Relaxed structures from a DFT study of F on O's site in a stack of orthorhombic Hf0.5Zr0.5O2 between TiN(111) electrodes

They can include metastable forms and reference structures, such as a clean host or a free molecule. Learned potentials proposed many of the starting structures, and made any amorphous part.

A periodic cell (FHf36N60O143Ti80Zr36, net moment 1.1 μB), relaxed in r2SCAN:
356
Lattice="15.1531 0 0 0 10.5307 0 -2.4378 1.1262 24.9902" pbc="T T T"
Ti 8.744 0.147 -0.002
Ti 1.089 2.749 0.041
Ti 4.075 2.843 0.019
Ti 10.151 2.763 0.012
Ti 1.087 8.02 0.038
Ti 4.09 8.111 0.013
Ti 2.657 0.166 0.078
Ti 2.645 5.428 0.068
N 7.17 1.083 1.046
N 10.209 6.295 0.998
N 1.104 1.016 1.14
N 10.242 1.018 1.086
N 13.247 1.048 1.091
N 4.144 1.079 1.125
N 2.59 3.67 1.139
N 5.635 3.719 1.073
N 8.682 3.696 1.056
N 11.717 3.664 1.061
N 14.732 3.663 1.097
N 1.105 6.286 1.139
N 4.134 6.339 1.12
N 7.163 6.346 1.061
N 13.231 6.294 1.068
N 2.592 8.938 1.144
N 8.682 8.937 1.067
N 11.733 8.914 1.092
N 14.746 8.935 1.121
N 5.644 8.979 1.096
Ti 7.17 4.56 2.249
Ti 10.208 4.577 2.242
Ti 8.68 7.184 2.228
Ti 2.607 1.94 2.333
Ti 8.677 1.932 2.264
Ti 11.73 1.925 2.268
Ti 14.737 1.911 2.317
Ti 5.645 1.956 2.274
Ti 13.237 4.532 2.273
Ti 1.104 4.552 2.323
Ti 4.13 4.567 2.32
Ti 2.612 7.203 2.338
Ti 5.653 7.221 2.265
Ti 11.725 7.189 2.261
Ti 14.735 7.171 2.321
Ti 1.095 9.823 2.331
Ti 4.145 9.834 2.321
Ti 7.171 9.83 2.26
Ti 10.206 9.83 2.302
Ti 13.235 9.795 2.295
N 5.652 0.195 3.513
N 8.699 0.179 3.497
N 11.725 0.167 3.528
N 4.125 2.803 3.55
N 7.174 2.812 3.495
N 10.211 2.8 3.501
N 13.226 2.799 3.539
N 8.694 5.442 3.484
N 11.718 5.433 3.503
N 5.654 5.454 3.509
N 7.181 8.074 3.502
N 10.209 8.058 3.506
N 13.222 8.059 3.546
N 2.61 0.166 3.571
N 14.736 0.169 3.564
N 1.091 2.798 3.571
N 2.605 5.428 3.566
N 14.732 5.43 3.555
N 1.091 8.065 3.572
N 4.131 8.067 3.552
Ti 7.191 1.012 4.721
Ti 5.651 3.675 4.748
Ti 8.692 3.682 4.684
Ti 7.175 6.308 4.724
Ti 10.2 6.339 4.741
Ti 5.651 8.948 4.748
Ti 8.692 8.952 4.713
Ti 1.105 1.038 4.839
Ti 4.123 1.046 4.786
Ti 13.207 1.025 4.795
Ti 10.206 1.06 4.751
Ti -0.422 3.684 4.78
Ti 2.637 3.693 4.824
Ti 11.698 3.689 4.782
Ti 1.108 6.308 4.826
Ti 4.121 6.3 4.785
Ti 13.197 6.292 4.78
Ti 2.627 8.946 4.824
Ti 11.706 8.948 4.795
Ti -0.421 8.952 4.796
N 5.69 1.942 5.938
N 8.697 1.92 5.926
N 10.218 4.532 5.9
N 7.197 4.587 5.895
N 10.194 9.812 5.932
N 7.176 9.88 5.888
N -0.439 1.918 6.002
N 2.633 1.892 6.013
N 11.716 1.948 5.965
N 4.124 4.524 5.967
N 1.094 4.561 5.998
N 13.183 4.59 5.994
N -0.446 7.187 5.994
N 2.621 7.164 5.989
N 5.689 7.197 5.964
N 8.681 7.161 5.956
N 11.705 7.21 5.97
N 1.089 9.826 6.005
N 4.157 9.81 5.961
N 13.17 9.856 6.006
Ti 7.224 2.861 7.007
Ti 8.772 5.309 7.022
Ti 5.619 5.365 6.961
Ti 7.216 8.212 6.964
Ti 5.649 10.731 7.024
Ti 1.085 2.812 7.143
Ti 10.211 2.774 7.113
Ti 13.25 2.864 7.097
Ti -0.465 5.425 7.114
Ti 11.649 5.492 7.093
Ti 1.079 8.08 7.144
Ti 4.199 8.08 7.113
Ti 10.197 8.053 7.111
Ti 13.229 8.127 7.097
Ti -0.491 10.685 7.127
Ti 8.698 10.684 7.051
Ti 11.621 10.771 7.111
Ti 4.205 2.794 7.153
Ti 2.628 5.388 7.161
Ti 2.673 10.615 7.174
O 5.827 9.005 8.142
O 5.846 3.706 8.183
F 7.153 6.35 8.166
O 1.207 1.107 8.35
O -0.56 3.522 8.444
O 8.699 3.625 8.444
O 1.151 6.401 8.366
O -0.582 8.781 8.439
O 4.232 0.919 8.486
O 9.922 1.036 8.489
O 9.85 6.285 8.507
O 8.695 8.81 8.48
Zr 2.675 2.267 9.552
Zr 10.477 4.496 9.564
Zr 0.749 4.722 9.58
Zr 2.626 7.549 9.569
Zr 10.485 9.777 9.56
Zr 0.719 9.982 9.578
Zr 8.101 1.861 9.726
Zr 13.117 1.729 9.822
Zr 4.9 4.412 9.837
Zr 13.093 7.022 9.821
Zr 4.827 9.666 9.78
Zr 8.176 7.163 9.872
O 6.672 0.612 10.623
O 6.632 3.184 10.718
O 11.737 3.199 10.703
O 6.698 5.866 10.654
O 6.631 8.46 10.709
O 11.71 8.467 10.724
O 11.718 0.568 10.824
O 11.714 5.828 10.823
O 1.785 0.72 11.006
O 1.372 3.273 10.983
O -0.805 5.556 11.033
O 1.778 5.984 11.034
O 1.322 8.555 11.022
O 9.186 0.502 11.088
O 9.194 3.128 11.132
O 9.198 5.787 11.126
O -0.803 10.809 11.071
O 3.993 2.896 11.181
O 9.171 8.373 11.216
O 3.957 8.16 11.253
O -1.118 2.796 11.451
O 13.996 8.048 11.488
O 4.397 10.696 11.604
O 4.424 5.414 11.651
Hf 5.534 1.809 12.004
Hf 10.577 1.848 12.048
Hf 12.917 4.41 12.034
Hf 7.751 4.474 11.958
Hf 5.523 7.089 12.009
Hf 7.736 9.776 11.952
Hf 10.62 7.102 12.096
Hf 12.906 9.686 12.057
Hf 0.487 1.79 12.204
Hf 2.715 4.447 12.169
Hf 0.473 7.061 12.218
Hf 2.71 9.705 12.159
O 6.896 0.677 13.247
O 11.904 0.627 13.319
O 6.469 3.307 13.256
O 11.525 3.271 13.287
O 6.908 5.944 13.252
O 11.919 5.887 13.319
O 11.526 8.539 13.312
O 6.46 8.579 13.255
O 1.439 3.172 13.471
O 1.779 5.801 13.501
O 1.433 8.434 13.492
O 1.776 11.072 13.49
O 8.86 4.004 13.748
O 9.532 1.371 13.796
O 9.547 6.634 13.824
O 8.845 9.283 13.764
O -0.6 1.284 13.924
O 4.54 1.414 13.912
O -1.246 3.977 13.865
O 3.783 3.959 13.938
O -0.598 6.546 13.939
O 4.546 6.688 13.928
O -1.25 9.248 13.885
O 3.773 9.235 13.949
Zr 12.901 2.211 14.62
Zr 7.843 2.251 14.566
Zr 10.516 4.841 14.602
Zr 5.466 4.878 14.552
Zr 7.84 7.52 14.558
Zr 12.912 7.483 14.639
Zr 5.454 10.136 14.56
Zr 10.507 10.117 14.601
Zr 2.844 2.174 14.728
Zr 2.841 7.44 14.734
Zr 0.404 4.795 14.76
Zr 0.411 10.066 14.758
O 6.491 3.496 15.842
O 6.485 8.757 15.846
O 6.873 0.85 15.852
O 11.889 0.856 15.902
O 11.533 3.484 15.878
O 6.88 6.112 15.851
O 11.891 6.118 15.895
O 11.528 8.754 15.884
O 1.775 0.861 16.013
O 1.441 3.483 16.035
O 1.776 6.127 16.02
O 1.435 8.75 16.044
O 8.887 2.827 16.339
O 8.88 8.09 16.342
O -1.217 2.809 16.407
O 4.454 5.434 16.359
O 9.511 5.433 16.386
O -1.223 8.07 16.425
O 4.452 10.701 16.367
O 9.5 10.711 16.381
O 3.835 2.812 16.457
O -0.612 5.442 16.497
O 3.833 8.081 16.46
O -0.614 10.708 16.496
Hf 5.515 1.898 17.103
Hf 10.523 1.905 17.143
Hf 7.838 4.526 17.128
Hf 5.513 7.161 17.095
Hf 10.525 7.173 17.128
Hf 7.83 9.798 17.125
Hf 2.818 4.544 17.22
Hf 12.871 4.524 17.171
Hf 2.816 9.807 17.223
Hf 12.866 9.794 17.177
Hf 0.427 1.899 17.262
Hf 0.431 7.163 17.272
O 6.511 3.239 18.401
O 11.515 3.27 18.437
O 6.839 5.883 18.424
O 11.869 5.902 18.444
O 6.495 8.509 18.415
O 11.512 8.529 18.436
O 6.837 11.149 18.439
O 1.755 5.819 18.526
O 1.756 11.09 18.519
O 11.859 11.163 18.458
O 1.446 3.192 18.591
O 1.451 8.458 18.596
O 4.45 1.353 18.79
O 4.445 6.618 18.773
O 9.481 1.392 18.884
O -1.256 3.985 18.916
O 3.836 3.963 18.923
O 8.843 4 18.922
O 9.483 6.641 18.865
O 3.834 9.234 18.933
O -1.257 9.255 18.921
O 8.842 9.271 18.887
O -0.615 1.353 19.009
O -0.612 6.618 19.015
Zr 7.841 2.23 19.741
Zr 12.873 2.247 19.725
Zr 5.461 4.873 19.665
Zr 10.487 4.896 19.695
Zr 7.845 7.481 19.7
Zr 12.868 7.516 19.721
Zr 5.45 10.151 19.683
Zr 10.471 10.151 19.71
Zr 2.885 2.166 19.774
Zr 0.389 4.814 19.794
Zr 2.901 7.429 19.781
Zr 0.394 10.08 19.789
O 1.706 0.954 21.04
O 6.435 3.551 20.997
O 11.417 3.547 21.058
O 4.206 5.778 21.108
O 1.713 6.217 21.054
O 6.772 6.154 21.09
O 11.886 6.177 21.063
O 6.428 8.79 21.06
O 11.446 8.821 21.054
O 4.188 11.039 21.127
O 6.741 11.431 21.098
O 11.906 11.446 21.091
O 1.412 3.594 21.242
O 1.403 8.857 21.244
O 8.927 8.208 21.327
O -1.26 2.977 21.41
O 3.872 3.092 21.427
O 9.406 5.626 21.374
O -1.251 8.239 21.41
O 3.865 8.34 21.438
O 9.418 10.915 21.364
O 8.849 2.931 21.473
O -0.713 5.524 21.488
O -0.698 10.792 21.488
Hf 7.894 9.803 22.119
Hf 0.289 1.941 22.176
Hf 5.334 1.998 22.213
Hf 7.88 4.624 22.165
Hf 2.855 4.743 22.234
Hf 0.28 7.191 22.189
Hf 5.356 7.228 22.215
Hf 2.837 9.971 22.224
Hf 10.489 2.015 22.266
Hf 12.794 4.642 22.276
Hf 10.472 7.264 22.274
Hf 12.82 9.89 22.257
O 12.201 3.037 23.622
O 4.595 5.683 23.607
O 11.082 5.651 23.584
O 12.224 8.311 23.622
O 10.968 10.949 23.625
O 4.732 11.064 23.642
O 6.342 3.051 23.661
O 1.626 5.75 23.665
O 1.624 11.03 23.653
O 7.763 11.001 23.765
O 0.197 3.05 23.854
O 0.211 8.329 23.855
Ti 10.779 3.927 24.915
Ti 4.722 4.008 24.918
Ti 9.308 6.507 24.912
Ti 6.19 6.579 24.92
Ti 12.337 6.569 24.949
Ti 10.836 9.202 24.931
Ti 4.677 9.282 24.918
Ti 9.332 1.207 24.985
Ti 3.202 1.297 24.979
Ti 12.319 1.296 24.964
Ti 3.219 6.594 24.965
Ti 7.788 9.215 24.986

A periodic cell (FHf36N60O143Ti80Zr36, net moment 1.1 μB), relaxed in r2SCAN:
356
Lattice="15.1531 0 0 0 10.5307 0 -2.4378 1.1262 24.9902" pbc="T T T"
Ti 11.78 0.088 0
Ti 8.753 0.156 -0.001
Ti 1.102 2.762 0.041
Ti 10.157 2.771 0.021
Ti 4.085 2.855 0.026
Ti 1.103 8.034 0.041
Ti 4.101 8.117 0.018
Ti 10.236 8.096 -0.001
Ti 2.671 0.183 0.085
Ti 2.66 5.441 0.073
N 10.22 6.305 1.001
N 1.116 1.031 1.143
N 10.256 1.03 1.085
N 4.156 1.089 1.125
N 7.183 1.091 1.052
N 13.258 1.06 1.094
N 2.602 3.685 1.144
N 5.649 3.73 1.076
N 8.693 3.703 1.065
N 11.726 3.671 1.065
N 14.745 3.674 1.1
N 1.118 6.299 1.141
N 13.242 6.304 1.071
N 4.147 6.351 1.125
N 7.174 6.351 1.069
N 8.694 8.946 1.071
N 11.745 8.924 1.096
N 14.757 8.945 1.124
N 2.607 8.951 1.147
N 5.656 8.99 1.098
Ti 10.219 4.588 2.24
Ti 8.689 7.194 2.235
Ti 8.689 1.933 2.276
Ti 11.742 1.936 2.273
Ti 14.747 1.923 2.322
Ti 2.624 1.957 2.339
Ti 5.655 1.957 2.272
Ti 13.247 4.544 2.275
Ti 1.118 4.565 2.329
Ti 4.146 4.587 2.326
Ti 7.187 4.563 2.263
Ti 2.623 7.215 2.344
Ti 5.664 7.231 2.271
Ti 11.736 7.201 2.262
Ti 14.749 7.181 2.324
Ti 1.106 9.835 2.33
Ti 4.161 9.848 2.327
Ti 7.185 9.836 2.267
Ti 10.22 9.844 2.298
Ti 13.249 9.807 2.298
N 5.671 0.201 3.522
N 8.706 0.18 3.512
N 11.734 0.176 3.532
N 7.187 2.825 3.499
N 10.219 2.813 3.51
N 13.238 2.813 3.543
N 11.727 5.441 3.508
N 5.666 5.468 3.52
N 8.706 5.453 3.49
N 7.189 8.083 3.51
N 10.216 8.07 3.509
N 13.232 8.072 3.548
N 2.622 0.18 3.571
N 14.747 0.183 3.567
N 1.107 2.815 3.576
N 4.142 2.823 3.555
N 2.623 5.444 3.575
N 14.746 5.442 3.558
N 1.103 8.078 3.576
N 4.145 8.081 3.559
Ti 7.198 1.067 4.699
Ti 8.711 3.705 4.712
Ti 7.183 6.321 4.731
Ti 10.212 6.338 4.74
Ti 8.704 8.954 4.721
Ti 13.212 1.039 4.802
Ti 1.115 1.054 4.837
Ti 4.135 1.062 4.789
Ti 10.215 1.065 4.763
Ti -0.409 3.7 4.784
Ti 2.642 3.707 4.827
Ti 5.67 3.674 4.753
Ti 11.715 3.688 4.776
Ti 1.128 6.322 4.838
Ti 4.138 6.317 4.806
Ti 13.215 6.304 4.78
Ti -0.41 8.966 4.793
Ti 2.637 8.964 4.819
Ti 5.672 8.956 4.763
Ti 11.711 8.958 4.798
N 8.702 1.919 5.933
N 5.712 1.962 5.928
N 7.211 4.59 5.901
N 10.222 4.553 5.927
N 8.703 7.2 5.923
N 7.196 9.845 5.931
N 10.197 9.815 5.943
N -0.43 1.935 6.005
N 2.644 1.914 6.009
N 11.726 1.961 5.971
N 1.109 4.574 6.002
N 4.186 4.565 5.998
N 13.19 4.602 5.997
N -0.435 7.199 5.991
N 2.635 7.179 6.005
N 5.664 7.216 5.958
N 11.718 7.223 5.967
N 1.096 9.842 6.005
N 4.166 9.83 5.959
N 13.173 9.868 6.011
Ti 7.239 2.87 7.024
Ti 5.731 5.42 7.019
Ti 8.752 5.419 7.038
Ti 5.642 10.78 7.021
Ti 1.101 2.828 7.142
Ti 4.227 2.804 7.14
Ti 10.213 2.783 7.104
Ti 13.257 2.881 7.105
Ti -0.453 5.436 7.115
Ti 11.647 5.516 7.092
Ti 10.196 8.045 7.11
Ti 1.079 8.095 7.139
Ti 4.192 8.117 7.116
Ti 7.195 8.063 7.074
Ti 13.248 8.139 7.094
Ti -0.486 10.701 7.132
Ti 8.696 10.67 7.06
Ti 11.616 10.787 7.107
Ti 2.656 5.39 7.184
Ti 2.677 10.648 7.16
O 5.807 9.126 8.114
O 5.856 3.683 8.207
O 1.218 1.123 8.344
O -0.543 3.538 8.432
O 8.717 3.598 8.432
O 1.151 6.414 8.363
O -0.576 8.794 8.433
O 4.228 0.958 8.476
O 9.936 1.01 8.499
O 10.001 6.263 8.476
O 8.687 8.868 8.46
F 6.197 6.742 8.583
Zr 2.682 2.274 9.548
Zr 10.45 4.472 9.586
Zr 0.748 4.734 9.582
Zr 2.595 7.558 9.581
Zr 10.421 9.736 9.59
Zr 0.713 10.002 9.576
Zr 8.093 1.844 9.729
Zr 8.07 7.071 9.685
Zr 13.114 1.704 9.837
Zr 4.896 4.442 9.832
Zr 13.091 7.003 9.826
Zr 4.845 9.647 9.811
O 6.657 0.575 10.598
O 6.658 3.15 10.725
O 11.736 3.18 10.698
O 6.679 5.796 10.742
O 6.576 8.438 10.7
O 11.701 8.443 10.696
O 11.702 0.541 10.816
O 11.709 5.812 10.811
O 1.78 0.73 11.004
O 1.378 3.277 10.982
O -0.817 5.545 11.032
O 1.758 5.993 11.038
O 1.302 8.569 11.033
O 9.21 3.11 11.114
O 9.188 5.742 11.061
O 9.152 8.352 11.123
O -0.817 10.797 11.079
O 9.169 11.017 11.084
O 4.018 2.916 11.153
O 3.947 8.16 11.247
O -1.113 2.792 11.434
O 13.987 8.036 11.47
O 4.367 5.443 11.629
O 4.372 10.711 11.592
Hf 7.727 9.719 11.919
Hf 5.541 1.798 11.998
Hf 10.571 1.828 12.047
Hf 12.906 4.402 12.032
Hf 7.76 4.462 11.96
Hf 5.524 7.069 12.019
Hf 10.553 7.091 12.036
Hf 12.886 9.664 12.05
Hf 0.481 1.789 12.205
Hf 2.701 4.448 12.176
Hf 0.46 7.063 12.226
Hf 2.7 9.702 12.163
O 6.892 0.652 13.229
O 11.895 0.606 13.314
O 6.463 3.288 13.261
O 11.52 3.25 13.281
O 6.892 5.919 13.283
O 11.898 5.874 13.302
O 11.503 8.517 13.283
O 6.459 8.558 13.255
O 1.431 3.16 13.474
O 1.764 5.791 13.505
O 1.427 8.424 13.499
O 1.764 11.061 13.491
O 8.845 9.249 13.731
O 9.523 1.351 13.79
O 8.861 3.978 13.753
O 9.52 6.61 13.786
O -0.611 1.272 13.92
O 4.534 1.403 13.906
O 3.778 3.948 13.928
O -1.254 3.963 13.858
O -0.617 6.533 13.933
O 4.534 6.672 13.936
O -1.263 9.23 13.871
O 3.773 9.224 13.941
Zr 7.836 2.233 14.562
Zr 12.89 2.195 14.62
Zr 10.513 4.833 14.587
Zr 5.46 4.861 14.564
Zr 7.832 7.497 14.558
Zr 12.882 7.467 14.615
Zr 5.454 10.127 14.553
Zr 10.49 10.095 14.587
Zr 2.841 2.162 14.728
Zr 2.836 7.432 14.738
Zr 0.389 4.785 14.763
Zr 0.394 10.054 14.756
O 6.864 0.837 15.847
O 6.485 3.482 15.847
O 6.477 8.746 15.845
O 11.878 0.84 15.896
O 11.521 3.471 15.873
O 6.87 6.101 15.866
O 11.881 6.105 15.887
O 11.516 8.738 15.87
O 1.765 0.854 16.012
O 1.432 3.476 16.035
O 1.764 6.121 16.021
O 1.425 8.746 16.046
O 8.875 2.812 16.344
O 8.875 8.081 16.333
O -1.226 2.8 16.404
O 4.442 5.426 16.367
O 9.499 5.426 16.374
O -1.235 8.062 16.412
O 4.441 10.696 16.36
O 9.488 10.698 16.371
O 3.828 2.807 16.455
O -0.622 5.432 16.498
O 3.823 8.075 16.463
O -0.626 10.701 16.492
Hf 5.506 1.888 17.101
Hf 10.514 1.892 17.136
Hf 7.832 4.517 17.128
Hf 5.503 7.153 17.099
Hf 10.516 7.161 17.124
Hf 7.821 9.787 17.122
Hf 2.804 4.538 17.222
Hf 12.859 4.513 17.167
Hf 2.807 9.803 17.221
Hf 12.855 9.78 17.166
Hf 0.419 1.891 17.26
Hf 0.416 7.16 17.267
O 6.501 3.23 18.402
O 11.504 3.261 18.434
O 6.831 5.873 18.431
O 11.857 5.893 18.439
O 6.487 8.501 18.417
O 11.502 8.52 18.43
O 6.827 11.14 18.437
O 1.745 5.814 18.528
O 1.747 11.084 18.519
O 11.85 11.153 18.453
O 1.436 3.186 18.591
O 1.439 8.453 18.596
O 4.44 1.346 18.79
O 4.436 6.614 18.781
O 9.471 1.382 18.881
O -1.267 3.98 18.915
O 3.825 3.958 18.926
O 8.835 3.992 18.923
O 9.472 6.631 18.863
O -1.266 9.248 18.914
O 3.824 9.231 18.934
O 8.835 9.261 18.885
O -0.625 1.346 19.007
O -0.623 6.613 19.014
Zr 7.832 2.223 19.737
Zr 12.864 2.241 19.721
Zr 5.451 4.868 19.666
Zr 10.479 4.889 19.694
Zr 7.835 7.473 19.701
Zr 12.859 7.511 19.717
Zr 5.439 10.146 19.685
Zr 10.463 10.144 19.705
Zr 2.877 2.161 19.775
Zr 0.378 4.811 19.793
Zr 2.888 7.426 19.779
Zr 0.382 10.075 19.786
O 1.695 0.952 21.041
O 6.427 3.546 20.995
O 11.409 3.542 21.06
O 4.198 5.772 21.115
O 6.764 6.149 21.098
O 1.702 6.216 21.057
O 11.876 6.172 21.06
O 6.42 8.786 21.062
O 11.437 8.816 21.055
O 4.181 11.036 21.133
O 6.734 11.427 21.1
O 11.898 11.443 21.087
O 1.405 3.592 21.242
O 1.395 8.855 21.242
O 8.916 8.202 21.33
O -1.266 2.973 21.409
O 3.863 3.086 21.43
O 9.397 5.619 21.377
O -1.259 8.236 21.408
O 3.856 8.336 21.438
O 9.414 10.908 21.365
O 8.841 2.924 21.473
O -0.72 5.521 21.489
O -0.706 10.788 21.489
Hf 7.887 9.801 22.121
Hf 0.279 1.939 22.178
Hf 5.332 2 22.218
Hf 7.871 4.613 22.168
Hf 2.844 4.738 22.232
Hf 0.27 7.19 22.191
Hf 5.346 7.227 22.216
Hf 2.825 9.969 22.22
Hf 10.482 2.009 22.263
Hf 12.789 4.639 22.275
Hf 10.463 7.258 22.269
Hf 12.81 9.889 22.257
O 12.21 3.044 23.628
O 4.612 5.69 23.614
O 11.083 5.66 23.59
O 12.231 8.318 23.628
O 10.979 10.953 23.625
O 4.748 11.069 23.648
O 6.356 3.062 23.657
O 1.639 5.758 23.671
O 1.637 11.037 23.659
O 7.775 11.004 23.767
O 0.209 3.06 23.853
O 0.221 8.34 23.854
Ti 10.788 3.939 24.919
Ti 4.736 4.023 24.919
Ti 9.321 6.513 24.915
Ti 6.2 6.589 24.926
Ti 10.847 9.211 24.937
Ti 4.687 9.291 24.921
Ti 3.219 1.31 24.983
Ti 12.332 1.307 24.964
Ti 3.232 6.607 24.966
Ti 12.35 6.579 24.951
